Relaxed structures from a DFT study of these cases:
- tetrakis(dimethylamido)hafnium adsorbed on a full inhibitor layer of aniline (bound by aniline → C6H6N* + ½ H2; 4.5 per nm²) on bare TiN(100)
- the reaction Hf(NMe2)4 → C8H23HfN4* + H* (by C-H scission, on the surface's metal atoms; Hf(NMe2)4 = tetrakis(dimethylamido)hafnium) at a full inhibitor layer of aniline (bound by aniline → C6H6N* + ½ H2; 4.5 per nm²) on bare TiN(100)
- the reaction [C6H6N]* + Hf(NMe2)4 → NMe2* + [C6H6N]Hf(NMe2)3 (Hf(NMe2)4 = tetrakis(dimethylamido)hafnium) at a full inhibitor layer of aniline (bound by aniline → C6H6N* + ½ H2; 4.5 per nm²) on bare TiN(100)
- tetrakis(dimethylamido)hafnium adsorbed on a full inhibitor layer of aniline (bound by aniline → C6H6N* + ½ H2; 4.5 per nm²), less one molecule per cell, on bare TiN(100)
- the reaction [C6H5N]H* + Hf(NMe2)4 → [C6H5N]Hf(NMe2)3* + HNMe2 (Hf(NMe2)4 = tetrakis(dimethylamido)hafnium) at a full inhibitor layer of aniline (bound by aniline → C6H6N* + ½ H2; 4.5 per nm²), less one molecule per cell, on bare TiN(100)

They can include metastable forms and reference structures, such as a clean host or a free molecule. Learned potentials proposed many of the starting structures, and made any amorphous part.

A slab (C48H59HfN90Ti80), relaxed in r2SCAN+rVV10 with the first 80 atoms held:
278
Lattice="13.3585 0 0 0 13.3585 0 0 0 32.5" pbc="T T F"
N 0 0 6
N 6.679 0 6
Ti 4.676 0.668 6
Ti 11.355 0.668 6
N 2.672 1.336 6
N 9.351 1.336 6
Ti 0.668 2.004 6
Ti 7.347 2.004 6
N 5.343 2.672 6
N 12.023 2.672 6
Ti 3.34 3.34 6
Ti 10.019 3.34 6
N 1.336 4.008 6
N 8.015 4.008 6
Ti 6.011 4.676 6
Ti 12.691 4.676 6
N 4.008 5.343 6
N 10.687 5.343 6
Ti 2.004 6.011 6
Ti 8.683 6.011 6
N 0 6.679 6
N 6.679 6.679 6
Ti 4.676 7.347 6
Ti 11.355 7.347 6
N 2.672 8.015 6
N 9.351 8.015 6
Ti 0.668 8.683 6
Ti 7.347 8.683 6
N 5.343 9.351 6
N 12.023 9.351 6
Ti 3.34 10.019 6
Ti 10.019 10.019 6
N 1.336 10.687 6
N 8.015 10.687 6
Ti 6.011 11.355 6
Ti 12.691 11.355 6
N 4.008 12.023 6
N 10.687 12.023 6
Ti 2.004 12.691 6
Ti 8.683 12.691 6
Ti 0 0 8.112
Ti 6.679 0 8.112
N 4.676 0.668 8.112
N 11.355 0.668 8.112
Ti 2.672 1.336 8.112
Ti 9.351 1.336 8.112
N 0.668 2.004 8.112
N 7.347 2.004 8.112
Ti 5.343 2.672 8.112
Ti 12.023 2.672 8.112
N 3.34 3.34 8.112
N 10.019 3.34 8.112
Ti 1.336 4.008 8.112
Ti 8.015 4.008 8.112
N 6.011 4.676 8.112
N 12.691 4.676 8.112
Ti 4.008 5.343 8.112
Ti 10.687 5.343 8.112
N 2.004 6.011 8.112
N 8.683 6.011 8.112
Ti 0 6.679 8.112
Ti 6.679 6.679 8.112
N 4.676 7.347 8.112
N 11.355 7.347 8.112
Ti 2.672 8.015 8.112
Ti 9.351 8.015 8.112
N 0.668 8.683 8.112
N 7.347 8.683 8.112
Ti 5.343 9.351 8.112
Ti 12.023 9.351 8.112
N 3.34 10.019 8.112
N 10.019 10.019 8.112
Ti 1.336 10.687 8.112
Ti 8.015 10.687 8.112
N 6.011 11.355 8.112
N 12.691 11.355 8.112
Ti 4.008 12.023 8.112
Ti 10.687 12.023 8.112
N 2.004 12.691 8.112
N 8.683 12.691 8.112
Ti 4.69 0.66 10.227
Ti 11.36 0.656 10.237
N 2.681 1.335 10.249
N 9.356 1.327 10.228
Ti 0.691 2.033 10.218
Ti 7.355 1.996 10.236
N 5.34 2.68 10.245
N 12.019 2.676 10.235
Ti 3.307 3.353 10.231
Ti 9.988 3.352 10.213
Ti 6.054 4.689 10.239
Ti 12.736 4.682 10.211
N 10.686 5.342 10.236
Ti 1.955 6.002 10.232
Ti 8.637 6.002 10.222
Ti 4.698 7.332 10.222
Ti 11.392 7.33 10.217
N 2.676 8.005 10.239
N 9.358 8.008 10.24
Ti 0.672 8.679 10.217
Ti 7.344 8.673 10.233
N 5.334 9.358 10.241
N 12.014 9.353 10.233
Ti 3.302 10.035 10.231
Ti 9.982 10.04 10.223
Ti 12.732 11.343 10.228
Ti 6.055 11.364 10.238
N 10.691 12.022 10.247
Ti 1.989 12.691 10.234
Ti 8.65 12.68 10.22
N 0.002 0.008 10.25
N 6.677 0.002 10.261
N 1.34 4.015 10.258
N 8.015 3.999 10.261
N 4.005 5.344 10.252
N -0.001 6.684 10.254
N 6.675 6.682 10.267
N 1.337 10.687 10.257
N 8.013 10.679 10.258
N 4.012 12.022 10.251
Ti 9.364 1.34 12.221
Ti 5.363 2.663 12.226
Ti 12.031 2.66 12.214
Ti 3.998 5.342 12.237
Ti 10.687 5.326 12.213
Ti 2.652 8.019 12.228
Ti 9.354 8.013 12.222
Ti 5.343 9.344 12.219
Ti 12.034 9.353 12.218
Ti 3.978 12.037 12.245
Ti 10.692 12.032 12.245
N 4.652 0.673 12.321
Ti 2.674 1.375 12.283
N 0.662 2.023 12.265
N 7.351 2 12.322
N 10.046 3.326 12.315
N 3.351 3.355 12.342
N 12.676 4.675 12.312
N 8.702 6.006 12.336
N 11.351 7.35 12.298
N 4.646 7.35 12.33
N 0.667 8.68 12.278
N 7.344 8.672 12.314
N 10.027 10.004 12.328
N 8.708 12.687 12.325
Ti 0.007 13.354 12.264
N 11.363 0.672 12.386
N 6.007 4.681 12.378
N 1.992 6.018 12.397
N 3.344 10.02 12.356
N 6.01 11.347 12.368
N 12.682 11.359 12.368
N 2.004 12.705 12.354
Ti 8.053 3.988 12.526
Ti 6.66 6.67 12.526
Ti 13.305 6.694 12.548
Ti 1.338 10.663 12.513
Ti 8.055 10.668 12.543
Ti 6.661 13.332 12.514
Ti 1.323 4.047 12.646
H 10.438 6.823 14.342
H 3.097 8.623 14.337
H 9.254 1.384 14.357
H 10.758 10.668 14.409
N 6.606 0.213 14.474
N 8.204 3.911 14.503
N 13.154 6.877 14.519
N 6.659 6.97 14.527
N 1.191 10.512 14.502
N 8.08 10.602 14.527
N 1.269 3.761 14.562
H 11.944 4.568 14.635
H 7.113 1.06 14.718
H 7.063 7.885 14.72
H 5.187 11.301 14.661
C 1.477 2.409 14.829
H 5.494 4.589 14.771
H 0.514 11.184 14.848
H 12.727 1.915 14.909
H 3.614 2.573 14.917
H 7.906 4.807 14.881
H 0.728 6.937 14.93
H 7.127 10.638 14.886
C 2.772 1.896 15.031
C 0.376 1.534 15.051
H 11.021 3.163 15.228
C 10.834 7.236 15.26
C 2.724 8.822 15.337
C 9.091 1.79 15.351
C 10.341 10.905 15.381
C 8.542 3.074 15.533
C 11.361 4.177 15.476
C 12.227 7.288 15.463
C 1.759 9.829 15.537
C 0.569 0.265 15.565
C 2.941 0.635 15.592
H 10.466 4.79 15.592
C 8.946 10.839 15.566
C 5.344 11.824 15.601
C 6.078 13.027 15.608
C 5.718 5.067 15.718
C 6.311 6.349 15.702
H 13.055 13.023 15.806
H 3.929 0.306 15.856
C 1.857 13.186 15.87
H 8.879 7.499 16.055
H 9.886 0.005 16.204
H 4.085 7.418 16.184
C 9.938 7.596 16.255
H 12.259 11.112 16.268
H 2.035 12.235 16.344
C 9.464 0.979 16.41
C 3.337 8.172 16.395
C 11.193 11.143 16.446
Hf 0.775 4.015 16.688
N 12.174 4.205 16.665
C 12.656 7.731 16.729
H 4.24 10.393 16.728
C 6.208 0.337 16.846
C 4.793 11.318 16.768
H 6.748 1.277 16.875
H 5.151 3.366 16.878
C 8.413 3.496 16.872
C 5.537 4.38 16.907
H 0.359 7.739 16.934
C 1.433 10.114 16.885
C 8.469 11.018 16.883
C 6.572 6.948 16.956
H 6.962 7.962 16.983
H 3.146 4.538 17.111
H 8.083 4.509 17.061
H 0.665 10.848 17.099
H 7.403 10.962 17.069
C 10.383 8.037 17.491
C 9.274 1.404 17.718
C 11.756 8.105 17.711
C 3.043 8.521 17.708
C 10.707 11.359 17.73
H 12.364 1.793 17.848
H 3.501 6.069 17.829
C 8.736 2.67 17.933
C 11.498 4.381 17.936
C 2.85 5.202 17.947
H 10.899 5.3 17.94
N 1.447 5.513 17.876
C 2.076 9.494 17.939
C 9.331 11.285 17.932
N 1.015 2.421 17.983
C 4.939 11.984 17.979
C 5.649 13.184 18.002
C 5.863 4.96 18.13
C 6.354 6.261 18.141
H 3.112 2.504 18.24
H 10.848 3.537 18.173
H 0.146 0.525 18.314
H 9.68 8.33 18.26
C 13.268 1.596 18.426
H 9.542 0.759 18.545
H 3.564 8.051 18.532
H 2.381 0.957 18.645
H 11.384 11.548 18.554
C 2.227 2.045 18.685
H 12.237 4.455 18.739
H 12.135 8.453 18.666
H 5.766 0.373 18.931
H 8.597 3.039 18.944
H 3.133 4.689 18.878
H 8.918 11.434 18.924
H 4.496 11.58 18.881
H 13.254 6.324 19.02
H 1.813 9.771 18.954
H 5.728 4.41 19.053
C 0.965 6.135 19.086
H 6.589 6.748 19.081
H 1.458 7.096 19.273
H 13.032 1.76 19.49
H 2.202 2.331 19.75
H 1.153 5.493 19.962
